Relaxed surfaces of BeAsLi (F-43m)

Miller indices refer to the conventional cell with roughly a = 5.5 Å. A slab's termination, or an adsorbate's site, needn't be the most stable one. Unless it was free, the lattice is the bulk crystal's, which may come from another functional.

A (110) slab (8 As, 8 Be and 8 Li atoms), relaxed in r2SCAN:
24
Lattice="3.931 0 0 0 5.5592 0 0 0 27.8183" pbc="T T F"
Li 0 2.853 6.649
As 1.965 1.32 7.028
Be 0 0.327 7.516
Be 1.965 2.719 8.924
As 0 4.091 8.914
Li 1.965 5.481 9.066
Li 0 2.776 10.93
As 1.965 1.371 10.977
Be 0 5.556 10.985
Be 1.965 2.752 12.923
As 0 4.143 12.915
Li 1.965 5.532 12.939
As 1.965 1.363 14.904
Li 0 2.752 14.879
Be 0 5.532 14.895
Be 1.965 2.776 16.834
As 0 4.151 16.841
Li 1.965 5.555 16.889
Li 0 2.701 18.753
As 1.965 1.311 18.904
Be 0 5.499 18.895
Be 1.965 3.106 20.303
As 0 4.1 20.79
Li 1.965 0.073 21.17

A (110) slab (16 As, 16 Be and 16 Li atoms), relaxed in r2SCAN:
48
Lattice="3.931 0 0 0 11.1184 0 0 0 29.7838" pbc="T T F"
Li 0 2.862 6.75
As 1.965 1.308 7.02
Be 0 0.303 7.478
Li 1.965 5.558 8.599
Be 1.965 2.777 8.899
As 0 4.118 8.914
As 0 9.632 8.929
Li 1.965 0.029 9.075
Be 1.965 8.618 9.405
Be 0 5.486 10.777
As 1.965 6.881 10.807
Li 0 2.76 10.88
As 1.965 1.353 11.039
Li 0 8.272 11.034
Be 0 0.014 11.078
Li 1.965 5.553 12.83
Be 1.965 2.765 12.91
As 0 4.15 12.878
Be 1.965 8.335 12.964
As 0 9.691 12.963
Li 1.965 11.09 12.999
Li 0 2.75 14.834
Be 0 5.533 14.806
As 1.965 6.918 14.833
As 1.965 1.359 14.951
Li 0 8.309 14.95
Be 0 11.092 14.978
Be 1.965 2.776 16.82
As 0 4.132 16.82
Li 1.965 5.531 16.785
Be 1.965 8.325 16.874
As 0 9.709 16.906
Li 1.965 11.112 16.954
Li 0 2.713 18.749
Be 0 5.573 18.706
As 1.965 6.912 18.745
Li 0 8.319 18.904
As 1.965 1.321 18.977
Be 0 11.046 19.007
Be 1.965 3.059 20.379
Li 1.965 5.588 20.709
As 0 4.073 20.855
Be 1.965 8.336 20.885
As 0 9.677 20.87
Li 1.965 -0.001 21.185
Be 0 5.862 22.306
As 1.965 6.867 22.764
Li 0 8.421 23.034

A (331) slab (10 As, 10 Be and 10 Li atoms), relaxed in r2SCAN with the first 12 atoms held:
30
Lattice="3.931 0 0 1.9655 8.5673 0 0 0 26.176" pbc="T T F"
Li 3.931 3.607 10.856
As 1.965 2.255 11.175
Be 3.931 0.902 11.494
Li 1.965 6.764 12.131
As 3.931 5.411 12.45
Be 1.965 4.058 12.769
Li 1.965 1.353 13.407
As 0 0 13.726
Be 3.931 7.215 14.045
Li 3.931 4.509 14.682
As 1.965 3.156 15.001
Be 3.931 1.804 15.32
Li 3.931 2.835 6.766
As 1.965 1.354 7.342
Be 3.931 0.51 8.043
Li 1.965 5.873 7.971
As 3.931 4.512 8.614
Be 1.965 3.197 8.889
Li 1.965 0.439 9.619
As 1.965 7.626 9.852
Be 3.931 6.283 10.093
Li 1.965 7.541 15.885
As 3.931 6.225 16.457
Be 1.965 4.868 16.733
Li 1.965 2.197 17.18
Be 3.931 8.228 17.419
As 3.931 0.764 17.669
Be 3.931 2.815 18.686
As 1.965 3.91 18.901
Li 3.931 5.467 18.943

A (111) slab (5 As, 5 Be and 5 Li atoms), relaxed in r2SCAN with the first 5 atoms held:
15
Lattice="3.931 0 0 -1.9655 3.4043 0 0 0 28.5032" pbc="T T F"
Be 0 2.27 11.844
Li 0 0 13.449
As 0 2.27 14.252
Be 1.965 1.135 15.054
Li 0 2.27 16.659
Li 0 2.27 6.762
As 1.965 1.135 7.76
Be 0 0 8.429
Li 1.965 1.135 10.16
As 0 0 11.099
As 1.965 1.135 17.65
Be 0 0 18.287
Li 1.965 1.135 20.057
As 0 0 21.194
Be 0 2.27 21.394

A (210) slab (20 As, 20 Be and 20 Li atoms), relaxed in r2SCAN:
60
Lattice="5.5592 0 0 0 12.4308 0 0 0 26.4908" pbc="T T F"
As 4.185 1.72 6.948
Li 1.167 2.431 7.192
Li 2.739 12.134 7.243
Li 4.161 4.253 7.844
Be 5.183 0.18 8.126
As 1.307 4.79 8.163
As 4.297 10.531 8.319
Li 2.714 8.55 8.405
Be 3.331 1.958 8.913
As 1.492 0.632 9.447
Be 5.233 8.87 9.398
As 4.25 6.89 9.614
Be 2.358 5.8 9.661
Be 0.025 5.103 9.999
Be 2.897 11.144 10.077
Li 1.491 3.18 10.172
Li 0.17 11.2 10.203
As 4.281 3.099 10.677
As 1.499 9.247 10.705
Be 0.066 1.23 11.34
Li 2.905 1.166 11.38
Be 2.917 7.451 11.415
Li 0.11 7.387 11.519
As 1.589 5.519 11.909
As 4.268 11.779 12.028
Be 2.899 3.68 12.502
Li 0.033 3.767 12.608
Be 0.085 9.946 12.643
Li 2.843 9.918 12.594
As 1.471 1.87 13.171
As 4.251 8.075 13.32
Be 2.865 12.429 13.848
Li 0.063 0.027 13.897
Li 2.812 6.178 13.882
Be 0.119 6.265 13.989
As 1.489 10.596 14.462
As 4.369 4.426 14.582
Li 2.89 2.557 14.971
Be 0.137 2.493 15.076
Li 0.125 8.779 15.11
Be 2.845 8.714 15.151
As 4.279 0.698 15.786
As 1.502 6.846 15.813
Li 4.27 6.765 16.318
Li 2.949 11.175 16.288
Be 0.117 11.231 16.414
Be 2.804 4.842 16.492
Be 5.138 4.145 16.83
As 1.47 3.054 16.877
As 4.272 9.313 17.044
Be 2.453 1.074 17.093
Be 0.551 7.986 17.578
Li 5.494 1.395 18.085
As 1.517 11.844 18.172
As 4.086 5.154 18.328
Be 2.404 9.764 18.365
Li 1.382 5.692 18.646
Li 5.519 10.241 19.248
Li 3.946 7.514 19.299
As 1.406 8.224 19.543
